Relaxed structures: Bi(0001) on Ta2C(01−11) (anti-CdI2 structure)

The metal film is strained to fit the substrate, and the learned potential PET-MAD placed it. DFT then relaxed the substrate's upper half and the film's two nearest planes, with the rest of the film rigid.

The strained film alone (36 Bi atoms), relaxed in r2SCAN+rVV10:
36
Lattice="-9.3085 0 0 -3.1028 -11.2343 0 0 0 30.8084" pbc="T T F"
Bi -10.425 -9.745 15.42
Bi -5.76 -9.744 15.418
Bi -7.844 -6.012 15.405
Bi -3.184 -6.015 15.405
Bi -5.274 -2.255 15.414
Bi -9.908 -2.248 15.411
Bi -8.141 -10.938 17.035
Bi -3.484 -10.943 17.044
Bi -10.213 -7.193 17.039
Bi -5.554 -7.193 17.04
Bi -7.631 -3.454 17.028
Bi -2.978 -3.455 17.018
Bi -7.774 -8.306 19.54
Bi -3.12 -8.306 19.54
Bi -9.842 -4.561 19.54
Bi -5.188 -4.561 19.54
Bi -7.257 -0.816 19.54
Bi -2.603 -0.816 19.54
Bi -10.187 -9.554 21.153
Bi -5.533 -9.554 21.153
Bi -7.601 -5.809 21.153
Bi -2.947 -5.809 21.153
Bi -9.67 -2.064 21.153
Bi -5.016 -2.064 21.153
Bi -7.946 -10.802 23.551
Bi -3.292 -10.802 23.551
Bi -10.015 -7.057 23.551
Bi -5.361 -7.057 23.551
Bi -7.429 -3.313 23.551
Bi -2.775 -3.313 23.551
Bi -7.774 -8.306 25.164
Bi -3.12 -8.306 25.164
Bi -9.842 -4.561 25.164
Bi -5.188 -4.561 25.164
Bi -7.257 -0.816 25.164
Bi -2.603 -0.816 25.164

The substrate's slab alone (24 C and 48 Ta atoms), relaxed in r2SCAN+rVV10:
72
Lattice="-9.3085 0 0 -3.1028 -11.2343 0 0 0 30.8084" pbc="T T F"
C -9.308 -8.689 5.5
C -6.205 -8.689 5.5
C -3.103 -8.689 5.5
C -7.757 -3.072 5.5
C -4.654 -3.072 5.5
C -1.551 -3.072 5.5
Ta -10.86 -10.181 5.564
Ta -7.757 -10.181 5.564
Ta -4.654 -10.181 5.564
Ta -9.308 -4.563 5.564
Ta -6.205 -4.563 5.564
Ta -3.102 -4.563 5.564
Ta -10.86 -7.21 5.847
Ta -7.757 -7.21 5.847
Ta -4.654 -7.21 5.847
Ta -9.308 -1.593 5.847
Ta -6.206 -1.593 5.847
Ta -3.103 -1.593 5.847
Ta -9.309 -8.91 7.819
Ta -6.206 -8.91 7.819
Ta -3.103 -8.91 7.819
Ta -7.757 -3.292 7.819
Ta -4.655 -3.292 7.819
Ta -1.552 -3.292 7.819
C -10.86 -7.378 7.987
C -7.757 -7.378 7.987
C -4.654 -7.378 7.987
C -9.309 -1.761 7.987
C -6.206 -1.761 7.987
C -3.103 -1.761 7.987
Ta -9.309 -5.849 8.175
Ta -6.206 -5.849 8.175
Ta -3.103 -5.849 8.175
Ta -7.757 -0.232 8.175
Ta -4.654 -0.232 8.175
Ta -1.551 -0.232 8.175
Ta -10.86 -7.621 10.16
Ta -7.757 -7.621 10.16
Ta -4.654 -7.621 10.16
Ta -9.309 -2.004 10.16
Ta -6.206 -2.004 10.16
Ta -3.103 -2.004 10.16
C -9.309 -6.092 10.347
C -6.206 -6.092 10.347
C -3.103 -6.092 10.347
C -7.757 -0.475 10.347
C -4.654 -0.475 10.347
C -1.551 -0.475 10.347
Ta -9.308 -10.178 10.515
Ta -6.205 -10.178 10.515
Ta -3.103 -10.178 10.515
Ta -7.757 -4.561 10.515
Ta -4.654 -4.561 10.515
Ta -1.551 -4.561 10.515
Ta -9.308 -6.261 12.488
Ta -6.205 -6.261 12.488
Ta -3.103 -6.261 12.488
Ta -7.757 -0.644 12.488
Ta -4.654 -0.644 12.488
Ta -1.551 -0.644 12.488
C -9.309 -10.399 12.835
C -6.206 -10.399 12.835
C -3.103 -10.399 12.835
Ta -10.86 -8.907 12.77
Ta -7.757 -8.907 12.77
Ta -4.654 -8.907 12.77
C -7.757 -4.781 12.835
C -4.654 -4.781 12.835
C -1.551 -4.781 12.835
Ta -9.309 -3.29 12.77
Ta -6.206 -3.29 12.77
Ta -3.103 -3.29 12.77

The strained film alone (36 Bi atoms), relaxed in r2SCAN+rVV10:
36
Lattice="-9.3085 0 0 -3.1028 -11.2343 0 0 0 30.8084" pbc="T T F"
Bi -11.099 -8.788 14.921
Bi -6.445 -8.788 14.921
Bi -8.513 -5.043 14.921
Bi -3.859 -5.043 14.921
Bi -5.927 -1.298 14.921
Bi -1.273 -1.298 14.921
Bi -8.82 -9.982 16.545
Bi -4.165 -9.982 16.545
Bi -10.888 -6.237 16.545
Bi -6.234 -6.237 16.545
Bi -8.302 -2.492 16.545
Bi -3.648 -2.492 16.545
Bi -10.985 -11.052 19.097
Bi -6.331 -11.052 19.097
Bi -8.4 -7.307 19.097
Bi -3.745 -7.307 19.097
Bi -5.814 -3.563 19.097
Bi -1.16 -3.563 19.097
Bi -10.813 -8.556 20.71
Bi -6.159 -8.556 20.71
Bi -8.227 -4.811 20.71
Bi -3.573 -4.811 20.71
Bi -5.642 -1.066 20.71
Bi -0.987 -1.066 20.71
Bi -8.572 -9.804 23.108
Bi -3.918 -9.804 23.108
Bi -10.641 -6.059 23.108
Bi -5.986 -6.059 23.108
Bi -8.055 -2.314 23.108
Bi -3.401 -2.314 23.108
Bi -10.985 -11.052 24.721
Bi -6.331 -11.052 24.721
Bi -8.4 -7.307 24.721
Bi -3.745 -7.307 24.721
Bi -5.814 -3.563 24.721
Bi -1.16 -3.563 24.721
